Relaxed structures: I41/amd Sn(100) on Im-3m W(110)

3 cells of Sn(100) on 8 of W(110), with [001] along [001]; the film is strained by +2.1% and −0.8% in the plane and −0.6% along its normal. The learned potential PET-MAD placed the film on the substrate, for up to three pairs of terminations. DFT then relaxed up to 6 Å on each side of the interface, with the rest of the substrate held and the rest of the film rigid, and the same atoms of each slab alone.

The interface (Sn24W48), relaxed in r2SCAN+rVV10:
72
Lattice="1.8238 2.5792 0 -14.5901 10.3168 0 0 0 35.84" pbc="T T F"
W -1.823 1.292 6.862
W 0.913 1.292 6.862
W -5.47 3.871 6.862
W -2.735 3.872 6.862
W -9.118 6.451 6.862
W -6.382 6.451 6.862
W -12.765 9.03 6.862
W -10.03 9.03 6.862
W 0.001 0.001 9.013
W -3.646 2.58 9.013
W -0.911 2.58 9.013
W -7.294 5.16 9.013
W -4.558 5.16 9.013
W -10.941 7.739 9.013
W -8.206 7.739 9.013
W -11.853 10.318 9.013
W -1.824 1.29 11.241
W 0.912 1.29 11.241
W -5.471 3.869 11.241
W -2.736 3.869 11.241
W -9.119 6.448 11.241
W -6.383 6.448 11.241
W -12.766 9.027 11.241
W -10.031 9.027 11.241
W 0.001 0.002 13.483
W -3.647 2.58 13.483
W -0.911 2.581 13.484
W -7.295 5.159 13.483
W -4.56 5.159 13.478
W -10.941 7.74 13.483
W -8.206 7.739 13.484
W -11.853 10.319 13.478
W -1.821 1.294 15.711
W -2.742 3.873 15.714
W -6.378 6.444 15.714
W -3.649 6.447 15.705
W -9.117 6.452 15.711
W -12.764 9.032 15.705
W -10.035 9.036 15.714
W -13.669 11.606 15.714
W 0.001 0.008 17.942
W -0.907 2.587 17.888
W -4.56 5.158 17.901
W -1.825 5.154 17.94
W -10.936 7.742 17.942
W -8.202 7.745 17.888
W -5.476 7.736 17.94
W -11.847 10.328 17.902
Sn -3.655 6.441 20.234
Sn -12.76 9.04 20.233
Sn 0.352 1.703 20.265
Sn -2.181 3.455 20.267
Sn -6.961 6.835 20.267
Sn -9.457 8.639 20.265
Sn 0.198 1.467 23.191
Sn -2.349 3.237 23.211
Sn -5.253 4.178 23.193
Sn -7.108 6.602 23.211
Sn -9.626 8.417 23.191
Sn -12.517 9.38 23.17
Sn 0.764 2.365 26.149
Sn -1.484 4.353 26.146
Sn -4.099 5.804 26.149
Sn -6.347 7.792 26.146
Sn -8.963 9.242 26.149
Sn -11.21 11.231 26.146
Sn -0.047 1.22 28.878
Sn -2.485 2.936 28.87
Sn -4.91 4.659 28.878
Sn -7.348 6.374 28.87
Sn -9.774 8.098 28.878
Sn -12.212 9.813 28.87

The strained slab of I41/amd Sn(100) alone (Sn24), relaxed in r2SCAN+rVV10:
24
Lattice="1.8238 2.5792 0 -14.5901 10.3168 0 0 0 21.6" pbc="T T F"
Sn 0.94 2.618 6.631
Sn -1.502 4.323 6.629
Sn -3.926 6.054 6.631
Sn -6.364 7.764 6.626
Sn -8.794 9.487 6.631
Sn -11.228 11.202 6.628
Sn 0.089 1.417 9.334
Sn -2.488 2.93 9.332
Sn -4.774 4.856 9.334
Sn -7.353 6.367 9.33
Sn -9.64 8.291 9.335
Sn -12.216 9.806 9.331
Sn 0.828 2.466 12.274
Sn -1.42 4.455 12.27
Sn -4.035 5.905 12.274
Sn -6.283 7.894 12.27
Sn -8.898 9.344 12.274
Sn -11.146 11.333 12.27
Sn 0.017 1.322 15.003
Sn -2.421 3.037 14.995
Sn -4.846 4.761 15.003
Sn -7.284 6.476 14.995
Sn -9.71 8.2 15.003
Sn -12.148 9.915 14.995
